Relaxed surfaces of V2AlO4 (Imma)

Miller indices refer to the conventional cell with roughly a = 5.8 Å, b = 11.8 Å, c = 8.2 Å. A slab's termination, or an adsorbate's site, needn't be the most stable one. Unless it was free, the lattice is the bulk crystal's, which may come from another functional.

A (111) slab (24 Al, 96 O and 48 V atoms, net moment 0.1 μB), relaxed in r2SCAN with the first 76 atoms held:
168
Lattice="10.1963 0 0 3.2882 12.6037 0 0 0 28.8892" pbc="T T F"
O 2.817 0.001 11.661
O 7.905 0.004 11.655
V 6.169 3.147 11.677
O 4.423 6.29 11.692
O 9.531 6.288 11.698
V 2.715 9.448 11.677
V 3.467 4.473 12.105
O 5.352 1.348 12.233
O 10.439 1.362 12.23
O 6.997 7.661 12.238
O 12.084 7.653 12.226
Al 6.117 9.201 12.211
V 8.871 4.393 12.3
Al 9.522 12.399 12.256
O 2.791 2.669 12.791
O 7.879 2.671 12.785
V 6.169 5.872 12.79
O 4.449 8.986 12.753
O 9.557 8.984 12.759
V 12.911 12.174 12.79
O 5.198 4.106 13.245
Al 1.123 2.443 13.328
V 3.614 7.229 13.34
V 8.724 7.226 13.347
O 6.867 10.382 13.253
Al 6.104 11.961 13.329
O 10.568 4.015 13.411
O 12.238 10.33 13.435
V 4.525 2.245 13.883
O 2.807 5.405 13.861
O 7.915 5.402 13.867
V 11.267 8.547 13.883
O 4.433 11.689 13.904
O 9.521 11.691 13.898
V 8.565 9.873 14.311
O 3.697 0.45 14.432
O 8.807 0.458 14.444
Al 7.927 1.998 14.417
O 10.451 6.749 14.439
O 5.341 6.763 14.437
Al 11.332 5.196 14.462
V 3.772 9.794 14.506
O 1.171 1.781 14.965
O 6.259 1.783 14.959
V 4.525 4.971 14.996
O 2.781 8.072 14.991
O 7.889 8.07 14.997
V 11.267 11.273 14.996
V 5.424 0.026 15.546
O 8.677 3.179 15.459
Al 7.914 4.758 15.535
Al 6.221 7.843 15.534
O 10.297 9.507 15.451
V 0.338 0.023 15.554
O 3.851 3.127 15.641
O 5.47 9.416 15.617
V 2.881 1.344 16.089
O 6.243 4.486 16.11
O 11.331 4.488 16.104
V 9.623 7.646 16.089
O 7.905 10.805 16.067
O 13.013 10.803 16.073
V 10.375 2.67 16.517
O 3.708 5.859 16.65
O 8.795 5.85 16.638
Al 2.829 7.398 16.623
O 5.352 12.149 16.645
O 10.439 12.163 16.643
V 5.582 2.591 16.712
Al 6.234 10.597 16.668
O 4.591 0.869 17.197
O 9.699 0.867 17.203
V 2.881 4.07 17.202
O 6.269 7.182 17.171
O 11.357 7.184 17.165
V 9.623 10.372 17.202
O 7.274 7.899 7.484
O 10.264 9.262 7.77
O 3.581 3.017 7.865
V 6.382 6.27 8.125
Al 9.464 10.717 8.089
O 6.251 4.296 8.162
O 7.778 10.778 8.323
O 12.962 10.608 8.427
V 3.015 1.418 8.538
V 9.236 7.638 8.467
O 10.335 12.146 8.536
O 4.367 5.91 8.706
Al 4.567 4.141 8.758
O 8.258 5.94 8.83
V 6.925 9.082 8.889
V 11.921 8.972 8.963
O 5.292 12.293 8.992
Al 6.323 0.841 9.377
O 11.001 7.258 9.446
V 4.43 10.404 9.394
O 4.608 0.847 9.484
V 7.726 4.135 9.469
O 9.587 0.769 9.703
O 6.123 7.393 9.7
V 12.057 11.619 9.799
O 1.902 2.223 9.994
O 7.068 2.231 10.007
O 3.507 8.528 9.977
V 6.961 11.669 10.024
Al 4.422 7.023 10.075
O 8.563 8.655 10.064
Al 1.049 3.67 10.31
O 4.474 3.619 10.502
O 9.551 3.597 10.477
O 11.157 9.926 10.546
V 1.074 0.397 10.551
V 7.843 6.807 10.638
O 6.114 9.921 10.569
O 1.835 5.061 10.889
V 3.662 1.816 11.125
Al 11.17 6.62 11.066
Al 9.512 9.683 11.148
O 3.479 11.232 11.06
O 8.8 11.308 11.067
V 8.748 1.81 11.156
O 7.162 4.933 11.239
O 1.894 2.31 17.663
Al 2.825 10.142 17.695
Al 8.058 0.551 17.82
V 5.413 5.413 17.764
V 10.489 5.467 17.75
O 3.539 8.528 17.761
O 8.88 8.558 17.815
O 7.234 2.114 17.958
V 1.233 0.436 18.26
O 4.625 3.581 18.303
O 9.761 3.567 18.322
V 7.979 6.781 18.324
O 6.239 9.833 18.303
O 11.383 9.862 18.336
Al 8.066 3.498 18.484
Al 4.65 0.186 18.845
O 7.203 4.933 18.801
V 5.351 8.062 18.761
O 3.756 11.193 18.793
O 1.958 4.914 18.88
O 8.878 11.287 18.929
V 10.502 7.967 18.962
O 6.239 12.39 19.158
O 9.66 6.303 19.328
V 1.286 3.022 19.436
O 4.485 6.318 19.428
O 11.453 12.496 19.432
V 7.946 9.398 19.483
Al 2.797 6.17 19.657
O 7.01 7.637 19.876
V 10.608 10.803 19.92
V 5.399 10.794 19.985
O 0.568 1.326 20.067
Al 4.553 3.05 20.058
O 4.78 1.308 20.163
V 6.219 5.766 20.265
O 2.035 7.556 20.298
O 9.683 9.163 20.332
O 4.563 9.04 20.395
V 13.249 12.157 20.412
O 2.818 2.935 20.599
Al 2.872 9.038 20.604
V 2.508 0.989 20.663
O 5.51 4.195 20.946
O 12.231 10.463 21.017
O 4.924 11.889 21.381

A (130) slab (32 Al, 128 O and 64 V atoms), relaxed in r2SCAN with the first 76 atoms held:
224
Lattice="8.3926 0 0 0 20.9257 0 0 0 27.4507" pbc="T T F"
O 2.091 0.852 11.728
O 6.287 0.858 11.738
O 2.091 11.321 11.738
O 6.288 11.315 11.728
V 4.189 0.868 11.752
V 8.385 11.331 11.752
O 0.006 2.835 12.123
V 2.098 2.865 12.128
O 4.19 2.871 12.099
O 4.202 13.298 12.123
V 6.294 13.327 12.128
O 8.387 13.333 12.099
Al 7.372 8.115 12.156
Al 3.176 18.578 12.156
V 8.207 4.841 12.475
O 6.144 4.88 12.533
O 1.948 15.343 12.533
V 4.011 15.304 12.475
O 1.918 4.892 12.551
O 6.114 15.355 12.551
Al 7.356 1.648 12.913
O 4.202 6.914 12.921
O 8.387 6.873 12.949
Al 3.16 12.111 12.913
O 4.191 17.336 12.949
O 0.006 17.377 12.921
V 2.098 6.91 12.958
V 6.294 17.373 12.958
O 6.301 8.911 13.342
O 2.105 19.374 13.342
O 2.105 8.918 13.352
V 4.204 8.927 13.366
V 0.007 19.39 13.366
O 6.301 19.381 13.352
O 4.19 0.432 13.737
O 0.006 0.467 13.714
V 2.098 0.461 13.743
O 4.202 10.93 13.714
V 6.294 10.924 13.743
O 8.387 10.895 13.737
Al 5.217 5.711 13.77
Al 1.021 16.174 13.77
V 4.382 2.438 14.089
O 6.445 2.477 14.147
V 0.185 12.9 14.089
O 2.248 12.94 14.147
O 2.279 2.489 14.165
O 6.475 12.952 14.165
O 8.387 4.511 14.535
Al 1.036 9.707 14.527
O 4.191 14.974 14.535
Al 5.233 20.17 14.527
V 2.098 4.506 14.573
O 4.202 4.47 14.563
O 0.006 14.933 14.563
V 6.294 14.969 14.573
O 2.091 6.515 14.966
O 6.288 6.508 14.956
V 8.385 6.524 14.98
O 2.091 16.971 14.956
V 4.189 16.987 14.98
O 6.287 16.978 14.966
O 8.387 8.527 15.328
O 4.19 18.99 15.328
Al 7.372 3.308 15.385
O 4.202 8.492 15.351
V 6.294 8.521 15.357
Al 3.176 13.771 15.385
O 0.006 18.954 15.351
V 2.098 18.984 15.357
V 8.207 0.034 15.703
V 4.011 10.497 15.703
O 1.918 0.085 15.779
O 6.144 0.074 15.762
O 1.948 10.536 15.762
O 6.114 10.548 15.779
O 4.138 10.057 7.059
O 8.335 20.52 7.059
O 2.108 2.392 7.516
V 2.216 10.281 7.521
O 6.304 12.855 7.516
V 6.412 20.744 7.521
V 0.153 1.625 7.654
O 6.464 1.737 7.701
V 4.349 12.088 7.654
O 2.267 12.2 7.701
O 8.302 3.668 8.089
Al 1.592 3.998 8.14
O 4.106 14.131 8.089
Al 5.788 14.461 8.14
O 4.29 3.692 8.199
Al 4.877 9.049 8.204
O 0.093 14.155 8.199
Al 0.681 19.512 8.204
V 6.287 3.655 8.272
V 2.09 14.118 8.272
O 2.182 5.615 8.405
O 6.378 16.077 8.405
O 6.254 5.608 8.506
O 2.057 16.071 8.506
V 4.274 5.589 8.65
V 0.078 16.051 8.65
Al 3.314 2.374 8.814
O 4.136 7.611 8.754
O 8.351 7.591 8.759
Al 7.51 12.837 8.814
O 4.155 18.054 8.759
O 8.332 18.074 8.754
V 1.93 7.633 8.881
V 6.127 18.096 8.881
O 6.087 9.75 9.202
O 1.891 20.213 9.202
V 8.18 9.498 9.262
O 1.893 9.669 9.342
V 3.984 19.961 9.262
O 6.089 20.132 9.342
Al 7.352 6.433 9.6
Al 3.156 16.896 9.6
O 4.154 1.144 9.675
O 8.371 1.229 9.699
V 6.262 1.268 9.734
O 8.35 11.607 9.675
V 2.066 11.73 9.734
O 4.175 11.691 9.699
O 2.084 3.319 9.904
O 6.28 13.782 9.904
V 8.32 3.247 10.158
O 6.273 3.253 10.195
O 2.077 13.716 10.195
V 4.123 13.71 10.158
O 8.384 5.266 10.483
O 4.188 15.729 10.483
Al 1.028 0.083 10.566
V 2.104 5.329 10.561
O 4.179 5.259 10.566
Al 5.224 10.546 10.565
O 8.375 15.721 10.566
V 6.3 15.792 10.561
O 2.298 7.326 10.89
V 4.4 7.266 10.859
O 6.471 7.317 10.864
V 0.204 17.729 10.859
O 2.275 17.78 10.864
O 6.494 17.789 10.89
Al 5.212 4.061 11.339
O 0.004 9.327 11.323
O 4.221 9.285 11.305
Al 1.015 14.524 11.339
O 0.025 19.748 11.305
O 4.2 19.79 11.323
V 2.102 9.31 11.364
V 6.298 19.773 11.364
Al 3.157 7.303 16.142
Al 7.354 17.766 16.142
V 2.083 2.101 16.192
O 4.187 2.106 16.172
O 8.383 2.06 16.155
O 4.187 12.523 16.155
V 6.279 12.564 16.192
O 8.383 12.568 16.172
O 6.269 4.125 16.515
O 2.073 14.588 16.515
O 2.074 4.109 16.584
V 4.168 4.104 16.577
O 6.271 14.572 16.584
V 8.365 14.567 16.577
O 4.214 6.109 16.937
O 0.017 16.572 16.937
Al 5.265 0.935 16.989
O 0.028 6.094 17.019
V 6.31 6.101 16.983
Al 1.069 11.398 16.989
V 2.114 16.564 16.983
O 4.224 16.557 17.019
O 6.478 8.141 17.34
O 2.281 18.604 17.34
V 0.205 8.084 17.364
O 2.256 8.111 17.391
V 4.402 18.547 17.364
O 6.452 18.574 17.391
O 4.159 10.238 17.83
V 6.281 10.167 17.829
O 8.385 10.2 17.768
V 2.085 20.63 17.829
O 4.188 20.663 17.768
O 8.355 20.701 17.83
Al 1.037 4.879 17.868
Al 5.233 15.341 17.868
O 6.323 1.823 18.096
V 8.251 1.79 18.118
O 2.127 12.286 18.096
V 4.055 12.253 18.118
O 1.977 1.735 18.247
O 6.173 12.198 18.247
O 8.317 3.668 18.531
V 6.289 3.816 18.47
O 4.12 14.131 18.531
V 2.093 14.278 18.47
O 4.199 3.739 18.65
Al 3.15 8.965 18.687
O 0.003 14.202 18.65
Al 7.346 19.428 18.687
V 3.896 5.883 18.889
V 8.093 16.346 18.889
O 6.003 5.746 18.983
O 1.807 16.209 18.983
O 2.162 5.482 19.057
O 6.358 15.945 19.057
Al 3.367 2.295 19.156
Al 7.563 12.757 19.156
O 4.241 7.706 19.321
V 6.328 7.78 19.297
O 8.232 7.91 19.262
O 0.044 18.169 19.321
V 2.131 18.243 19.297
O 4.036 18.373 19.262
O 6.391 9.605 19.657
V 0.185 9.861 19.71
O 2.195 20.068 19.657
V 4.381 20.324 19.71
O 1.962 9.648 19.755
O 6.159 20.111 19.755
O 4.034 1.169 20.21
O 8.23 11.632 20.21

A (031) slab (24 Al, 96 O and 48 V atoms), relaxed in r2SCAN with the first 66 atoms held:
168
Lattice="5.7903 0 0 0 27.75 0 0 0 25.0834" pbc="T T F"
Al 0 1.693 10.746
O 2.895 11.926 10.721
Al 2.895 15.568 10.746
O 0 25.801 10.721
V 0 5.155 10.809
Al 0 8.642 10.818
V 2.895 19.03 10.809
Al 2.895 22.517 10.818
O 0 12.253 10.872
O 2.895 26.128 10.872
O 1.472 9.577 11.214
O 4.318 9.577 11.214
O 1.423 23.452 11.214
O 4.367 23.452 11.214
Al 2.895 3.62 11.639
Al 0 17.495 11.639
V 2.895 0.325 11.674
O 0 7.07 11.665
O 2.895 7.058 11.659
V 0 14.2 11.674
O 0 20.933 11.659
O 2.895 20.945 11.665
O 1.469 4.562 12.083
O 4.322 4.562 12.083
V 1.448 11.474 12.124
V 4.343 11.474 12.124
O 1.426 18.438 12.083
O 4.364 18.438 12.083
V 1.448 25.349 12.124
V 4.343 25.349 12.124
O 0 1.895 12.479
O 2.895 15.77 12.479
O 2.895 2.167 12.605
V 2.895 8.949 12.567
O 0 16.042 12.605
V 0 22.824 12.567
V 1.448 6.452 12.982
V 4.343 6.452 12.982
O 1.423 13.395 12.983
O 4.367 13.395 12.983
V 1.448 20.327 12.982
V 4.343 20.327 12.982
O 1.472 27.27 12.983
O 4.318 27.27 12.983
V 0 3.796 13.282
V 2.895 17.671 13.282
Al 0 0.427 13.441
O 0 10.872 13.44
O 2.895 10.86 13.434
Al 2.895 14.302 13.441
O 0 24.735 13.434
O 2.895 24.747 13.44
O 1.426 8.359 13.842
O 4.364 8.359 13.842
O 1.469 22.234 13.842
O 4.322 22.234 13.842
O 0 5.666 14.25
O 2.895 19.541 14.25
Al 2.895 2.382 14.347
Al 0 9.307 14.275
V 0 12.769 14.338
Al 0 16.257 14.347
Al 2.895 23.182 14.275
V 2.895 26.644 14.338
O 2.895 5.993 14.401
O 0 19.868 14.401
V 2.895 11.487 7.335
V 0 25.362 7.335
O 0 4.698 7.578
O 2.895 18.573 7.578
Al 0 1.172 7.655
O 1.457 2.031 7.717
O 4.333 2.031 7.717
Al 2.895 15.047 7.655
O 1.438 15.906 7.717
O 4.352 15.906 7.717
Al 0 9.869 8.04
O 2.895 13.343 7.983
Al 2.895 23.745 8.04
O 0 27.218 7.983
V 0 6.572 8.287
O 0 13.345 8.335
V 2.895 20.447 8.287
O 2.895 27.22 8.335
O 1.484 10.785 8.494
O 4.306 10.785 8.494
O 1.411 24.66 8.494
O 4.38 24.66 8.494
V 1.42 3.874 8.581
V 4.37 3.874 8.581
V 1.475 17.749 8.581
V 4.315 17.749 8.581
V 2.895 1.382 8.957
O 2.895 8.262 9.041
V 0 15.257 8.957
O 0 22.137 9.041
O 0 8.457 9.082
O 2.895 22.332 9.082
V 1.461 12.716 9.443
V 4.329 12.716 9.443
V 1.434 26.591 9.443
V 4.356 26.591 9.443
O 1.456 5.808 9.451
O 4.335 5.808 9.451
O 1.44 19.683 9.451
O 4.351 19.683 9.451
V 2.895 9.919 9.788
V 0 23.794 9.788
O 0 3.268 9.922
O 2.895 3.286 9.892
Al 2.895 6.754 9.895
O 2.895 17.143 9.922
O 0 17.161 9.892
Al 0 20.629 9.895
O 1.419 0.763 10.257
O 4.371 0.763 10.257
O 1.476 14.638 10.257
O 4.314 14.638 10.257
O 1.422 3.291 14.757
O 4.368 3.291 14.757
O 1.473 17.166 14.757
O 4.317 17.166 14.757
O 0 0.781 15.204
O 2.895 0.804 15.19
Al 2.895 11.144 15.198
O 0 14.679 15.19
O 2.895 14.656 15.204
Al 0 25.02 15.198
V 2.895 7.947 15.354
V 0 21.822 15.354
V 1.497 5.196 15.693
V 4.293 5.196 15.693
O 1.477 12.113 15.657
O 4.313 12.113 15.657
V 1.398 19.071 15.693
V 4.393 19.071 15.693
O 1.418 25.988 15.657
O 4.372 25.988 15.657
O 0 9.465 16.037
O 2.895 9.635 16.039
O 2.895 23.339 16.037
O 0 23.509 16.039
V 0 2.671 16.157
V 2.895 16.546 16.157
V 1.488 0.165 16.517
V 4.303 0.165 16.517
O 1.494 7.068 16.476
O 4.296 7.068 16.476
V 1.408 14.04 16.517
V 4.383 14.04 16.517
O 1.401 20.942 16.476
O 4.39 20.942 16.476
Al 0 7.839 16.603
Al 2.895 21.714 16.603
O 0 4.518 16.706
O 2.895 18.393 16.706
V 0 11.383 16.78
V 2.895 25.258 16.78
O 2.895 4.518 16.937
O 0 18.393 16.937
O 1.437 2.001 17.361
O 4.353 2.001 17.361
Al 2.895 2.882 17.412
O 1.458 15.876 17.361
O 4.332 15.876 17.361
Al 0 16.757 17.412
O 0 13.268 17.565
O 2.895 27.143 17.565

A (110) slab (24 Al, 96 O and 48 V atoms), relaxed in r2SCAN with the first 78 atoms held:
168
Lattice="8.3926 0 0 0 13.0256 0 0 0 30.1149" pbc="T T F"
Al 1.021 2.663 11.826
O 0.006 5.861 11.821
V 2.098 5.889 11.811
O 4.19 5.88 11.783
Al 5.217 9.175 11.826
O 4.202 12.374 11.821
V 6.294 12.402 11.811
O 8.387 12.393 11.783
O 2.091 3.942 12.461
V 4.189 3.968 12.474
O 6.287 3.953 12.467
O 2.091 10.466 12.467
O 6.288 10.455 12.461
V 8.385 10.481 12.474
O 0.006 1.977 13.13
O 4.191 1.999 13.086
V 6.294 2.014 13.12
Al 7.356 5.221 13.096
V 2.098 8.526 13.12
O 4.202 8.49 13.13
O 8.387 8.512 13.086
Al 3.16 11.734 13.096
V 4.382 6.49 13.726
V 0.185 13.003 13.726
O 2.248 0.04 13.757
O 6.475 0.059 13.766
O 2.279 6.572 13.766
O 6.445 6.553 13.757
Al 3.176 1.376 14.42
O 0.006 4.593 14.377
V 2.098 4.602 14.405
O 4.19 4.574 14.414
Al 7.372 7.888 14.42
O 4.202 11.106 14.377
V 6.294 11.115 14.405
O 8.387 11.087 14.414
V 0.007 2.681 15.068
O 2.105 2.655 15.055
O 6.301 2.666 15.06
O 2.105 9.179 15.06
V 4.204 9.194 15.068
O 6.301 9.168 15.055
O 0.006 0.712 15.679
O 4.191 0.69 15.723
V 6.294 0.727 15.714
Al 5.233 3.934 15.689
V 2.098 7.239 15.714
O 4.202 7.225 15.679
O 8.387 7.203 15.723
Al 1.036 10.447 15.689
V 8.207 5.203 16.319
V 4.011 11.716 16.319
O 1.918 5.285 16.36
O 6.144 5.266 16.35
O 1.948 11.779 16.35
O 6.114 11.798 16.36
Al 1.021 0.089 17.013
O 0.006 3.287 17.008
V 2.098 3.315 16.998
O 4.19 3.306 16.97
Al 5.217 6.601 17.013
O 4.202 9.8 17.008
V 6.294 9.828 16.998
O 8.387 9.819 16.97
O 2.091 1.368 17.648
O 6.288 7.881 17.648
V 4.189 1.394 17.661
O 6.287 1.379 17.653
O 2.091 7.892 17.653
V 8.385 7.907 17.661
Al 7.356 2.647 18.283
O 4.202 5.916 18.317
O 8.387 5.938 18.272
V 2.098 5.952 18.307
Al 3.16 9.16 18.283
O 0.006 12.429 18.317
O 4.191 12.451 18.272
V 6.294 12.465 18.307
O 6.175 6.471 7.279
O 1.979 12.984 7.279
V 4.184 6.368 7.515
V 8.38 12.881 7.515
O 4.277 4.542 7.922
O 0.08 11.055 7.922
V 6.383 4.543 7.994
O 8.32 4.538 7.957
V 2.186 11.055 7.994
O 4.124 11.05 7.957
Al 2.807 1.115 8.214
Al 7.003 7.628 8.214
O 2.191 2.695 8.418
O 6.387 9.208 8.418
V 0.064 2.733 8.526
V 4.261 9.246 8.526
O 6.406 2.718 8.627
O 2.21 9.23 8.627
O 4.216 0.698 9.114
O 0.019 7.211 9.114
O 0.049 0.745 9.247
V 6.311 0.786 9.155
Al 3.175 3.96 9.194
V 2.115 7.299 9.155
O 4.245 7.258 9.247
Al 7.372 10.473 9.194
O 2.126 5.27 9.805
O 6.322 11.782 9.805
V 0.031 5.267 9.859
O 6.302 5.269 9.88
O 2.106 11.781 9.88
V 4.227 11.779 9.859
Al 1.02 0 10.534
O 4.149 3.249 10.523
O 8.38 3.29 10.504
Al 5.216 6.512 10.533
O 4.184 9.803 10.504
O 8.346 9.762 10.523
V 6.268 3.285 10.579
V 2.071 9.797 10.579
V 4.036 1.268 11.144
O 1.966 1.352 11.106
V 8.233 7.781 11.143
O 6.162 7.864 11.106
O 6.14 1.326 11.15
O 1.943 7.839 11.15
V 4.367 3.898 18.894
O 2.28 3.989 18.949
V 0.171 10.411 18.894
O 6.477 10.502 18.949
O 6.443 3.966 18.996
O 2.247 10.479 18.996
O 0.033 1.979 19.521
O 4.229 8.492 19.521
V 2.146 2.011 19.586
O 4.247 1.993 19.615
Al 7.418 5.312 19.598
O 0.051 8.506 19.615
V 6.342 8.524 19.586
Al 3.222 11.825 19.598
O 2.097 0.043 20.232
O 6.293 6.555 20.232
O 6.279 0.035 20.327
V 8.381 0.117 20.293
O 2.083 6.548 20.327
V 4.185 6.629 20.293
V 1.982 4.524 20.866
O 4.161 4.641 20.855
O 8.374 4.563 20.876
V 6.179 11.037 20.866
O 4.178 11.076 20.876
O 8.358 11.153 20.855
Al 5.208 1.324 20.998
Al 1.012 7.836 20.998
V 8.346 2.63 21.381
V 4.149 9.143 21.381
O 1.93 2.639 21.531
O 6.127 9.152 21.531
O 6.234 2.657 21.619
O 2.038 9.17 21.619
Al 5.542 4.224 21.843
Al 1.346 10.737 21.843
V 2.243 0.617 22.145
O 0.156 0.871 22.06
V 6.439 7.13 22.145
O 4.352 7.384 22.06
O 4.032 0.905 22.192
O 8.228 7.418 22.192
O 6.177 5.441 22.82
O 1.981 11.954 22.82
